Relaxed structures: Re(0001) on LiNbO3(11−20) (lithium niobate structure)

The metal film is strained to fit the substrate, and the learned potential PET-MAD placed it. DFT then relaxed the substrate's upper half and the film's two nearest planes, with the rest of the film rigid.

The substrate's slab alone (24 Li, 24 Nb and 72 O atoms), relaxed in r2SCAN+rVV10:
120
Lattice="0.5151 5.4546 0 -22.485 0 0 0 0 28.899" pbc="T T F"
O -19.623 1.416 5.5
O -12.128 1.416 5.5
O -4.633 1.416 5.5
O -16.111 5.095 5.59
O -8.616 5.095 5.59
O -1.121 5.095 5.59
O -21.806 3.083 5.725
O -14.311 3.083 5.725
O -6.816 3.083 5.725
Li -18.492 0.106 6.216
Li -10.997 0.106 6.216
Li -3.502 0.106 6.216
Li -22.347 0.466 6.167
Li -14.852 0.466 6.167
Li -7.357 0.466 6.167
Nb -20.007 2.871 6.416
Nb -12.512 2.871 6.416
Nb -5.017 2.871 6.416
O -18.064 3.46 6.51
Nb -16.078 3.549 6.497
O -10.569 3.46 6.51
Nb -8.583 3.549 6.497
O -3.074 3.46 6.51
Nb -1.088 3.549 6.497
O -20.3 4.953 7.259
O -12.805 4.953 7.259
O -5.31 4.953 7.259
O -15.871 1.581 7.388
O -8.376 1.581 7.388
O -0.881 1.581 7.388
O -20.409 2.232 8.112
O -12.914 2.232 8.112
O -5.418 2.232 8.112
O -15.577 4.25 8.132
O -8.082 4.25 8.132
O -0.587 4.25 8.132
O -18.355 0.577 8.302
O -10.86 0.577 8.302
O -3.365 0.577 8.302
Nb -20.369 0.254 8.887
Nb -12.874 0.254 8.887
Nb -5.379 0.254 8.887
Nb -16.567 0.672 8.903
Nb -9.072 0.672 8.903
Nb -1.577 0.672 8.903
Li -22.136 2.773 9.07
Li -14.641 2.773 9.07
Li -7.146 2.773 9.07
Li -18.587 2.664 9.195
Li -11.092 2.664 9.195
Li -3.597 2.664 9.195
O -22.077 0.601 9.646
O -14.582 0.601 9.646
O -7.087 0.601 9.646
O -16.722 2.273 9.888
O -9.227 2.273 9.888
O -1.732 2.273 9.888
O -19.308 4.294 9.973
O -11.813 4.294 9.973
O -4.318 4.294 9.973
O -19.589 1.546 10.588
O -12.094 1.546 10.588
O -4.599 1.546 10.588
O -16.502 5.003 10.606
O -9.007 5.003 10.606
O -1.512 5.003 10.606
O -21.793 3.346 10.934
O -14.298 3.346 10.934
O -6.803 3.346 10.934
Li -18.341 5.379 11.334
Li -10.846 5.379 11.334
Li -3.351 5.379 11.334
Li -22.357 0.057 11.469
Li -14.862 0.057 11.469
Li -7.367 0.057 11.469
Nb -16.3 3.413 11.612
Nb -8.805 3.413 11.612
Nb -1.31 3.413 11.612
Nb -20.085 2.976 11.676
Nb -12.59 2.976 11.676
Nb -5.095 2.976 11.676
O -18.089 3.301 12.232
O -10.594 3.301 12.232
O -3.099 3.301 12.232
O -15.83 1.534 12.388
O -8.335 1.534 12.388
O -0.84 1.534 12.388
O -20.122 4.967 12.44
O -12.627 4.967 12.44
O -5.132 4.967 12.44
O -15.631 4.336 13.12
O -8.136 4.336 13.12
O -0.641 4.336 13.12
O -20.555 2.238 13.311
O -13.06 2.238 13.311
O -5.565 2.238 13.311
O -18.303 0.769 14.043
Nb -16.324 0.846 14.03
O -10.808 0.769 14.043
Nb -8.829 0.846 14.03
O -3.313 0.769 14.043
Nb -1.334 0.846 14.03
Nb -20.252 0.163 14.135
Nb -12.757 0.163 14.135
Nb -5.262 0.163 14.135
Li -18.196 2.86 14.345
Li -10.701 2.86 14.345
Li -3.206 2.86 14.345
Li -22.084 3.284 14.377
Li -14.589 3.284 14.377
Li -7.095 3.284 14.377
O -22.073 0.298 14.804
O -14.578 0.298 14.804
O -7.083 0.298 14.804
O -16.314 2.392 14.941
O -8.819 2.392 14.941
O -1.324 2.392 14.941
O -19.317 4.176 15.057
O -11.822 4.176 15.057
O -4.327 4.176 15.057

The strained film alone (72 Re atoms), relaxed in r2SCAN+rVV10:
72
Lattice="0.5151 5.4546 0 -22.485 0 0 0 0 28.899" pbc="T T F"
Re -18.392 0.139 17.261
Re -0.875 0.442 17.261
Re -5.843 0.745 17.261
Re -10.811 1.048 17.261
Re -15.779 1.351 17.261
Re -20.747 1.655 17.261
Re -3.23 1.958 17.261
Re -8.199 2.261 17.261
Re -13.167 2.564 17.261
Re -18.135 2.867 17.261
Re -0.618 3.17 17.261
Re -5.586 3.473 17.261
Re -10.554 3.776 17.261
Re -15.522 4.079 17.261
Re -20.49 4.382 17.261
Re -2.973 4.685 17.261
Re -7.941 4.988 17.261
Re -12.909 5.291 17.261
Re -16.746 0.041 19.321
Re -21.714 0.344 19.321
Re -4.197 0.647 19.321
Re -9.165 0.95 19.321
Re -14.133 1.253 19.321
Re -19.101 1.556 19.321
Re -1.584 1.859 19.321
Re -6.552 2.162 19.321
Re -11.52 2.465 19.321
Re -16.488 2.768 19.321
Re -21.456 3.071 19.321
Re -3.939 3.374 19.321
Re -8.907 3.677 19.321
Re -13.875 3.98 19.321
Re -18.843 4.283 19.321
Re -1.327 4.586 19.321
Re -6.295 4.889 19.321
Re -11.263 5.192 19.321
Re -18.373 0.107 21.579
Re -0.856 0.41 21.579
Re -5.824 0.713 21.579
Re -10.792 1.016 21.579
Re -15.76 1.319 21.579
Re -20.728 1.622 21.579
Re -3.211 1.925 21.579
Re -8.179 2.228 21.579
Re -13.147 2.531 21.579
Re -18.115 2.834 21.579
Re -0.598 3.137 21.579
Re -5.566 3.44 21.579
Re -10.534 3.743 21.579
Re -15.502 4.046 21.579
Re -20.47 4.349 21.579
Re -2.953 4.652 21.579
Re -7.921 4.955 21.579
Re -12.889 5.258 21.579
Re -16.717 0.006 23.804
Re -21.685 0.309 23.804
Re -4.168 0.612 23.804
Re -9.136 0.915 23.804
Re -14.104 1.218 23.804
Re -19.072 1.521 23.804
Re -1.555 1.824 23.804
Re -6.523 2.127 23.804
Re -11.491 2.43 23.804
Re -16.459 2.733 23.804
Re -21.427 3.036 23.804
Re -3.91 3.339 23.804
Re -8.878 3.642 23.804
Re -13.846 3.945 23.804
Re -18.814 4.248 23.804
Re -1.297 4.551 23.804
Re -6.265 4.854 23.804
Re -11.234 5.157 23.804
